Relaxed crystal structures

Ca2Au3Ga5 (Ibam), relaxed in r2SCAN:
{"group": "Ibam", "cell": {"a": 11.044, "b": 11.96, "c": 6.052}, "sites": [["Ca", "8j", 0.2524, 0.1249, 0], ["Au", "4a", 0, 0, 0.25], ["Au", "8j", 0.1353, 0.3737, 0], ["Ga", "4b", 0.5, 0, 0.25], ["Ga", "8g", 0, 0.2462, 0.25], ["Ga", "8j", 0.138, 0.8763, 0]]}

Sr4CuGa3 (Pmm2), relaxed in r2SCAN:
{"group": "Pmm2", "cell": {"a": 4.423, "b": 4.868, "c": 11.329}, "sites": [["Sr", "1a", 0, 0, 0], ["Sr", "1b", 0, 0.5, 0.4973], ["Sr", "1c", 0.5, 0, 0.7145], ["Sr", "1d", 0.5, 0.5, 0.2135], ["Cu", "1a", 0, 0, 0.312], ["Ga", "1b", 0, 0.5, 0.7971], ["Ga", "1c", 0.5, 0, 0.4016], ["Ga", "1d", 0.5, 0.5, 0.9175]]}

Ca3Au4Ga4 (Immm), relaxed in r2SCAN:
{"group": "Immm", "cell": {"a": 4.332, "b": 7.16, "c": 14.622}, "sites": [["Ca", "2a", 0, 0, 0], ["Ca", "4j", 0.5, 0, 0.3719], ["Au", "4h", 0, 0.2006, 0.5], ["Au", "4i", 0, 0, 0.2153], ["Ga", "8l", 0, 0.3053, 0.3293]]}

Sr3Cu2Ga3 (C2/m), relaxed in r2SCAN:
{"group": "C2/m", "cell": {"a": 17.425, "b": 4.196, "c": 5.583, "beta": 99.47}, "sites": [["Sr", "2a", 0, 0, 0], ["Sr", "4i", 0.1517, 0, 0.5611], ["Cu", "4i", 0.222, 0, 0.079], ["Ga", "2d", 0, 0.5, 0.5], ["Ga", "4i", 0.3481, 0, 0.9259]]}
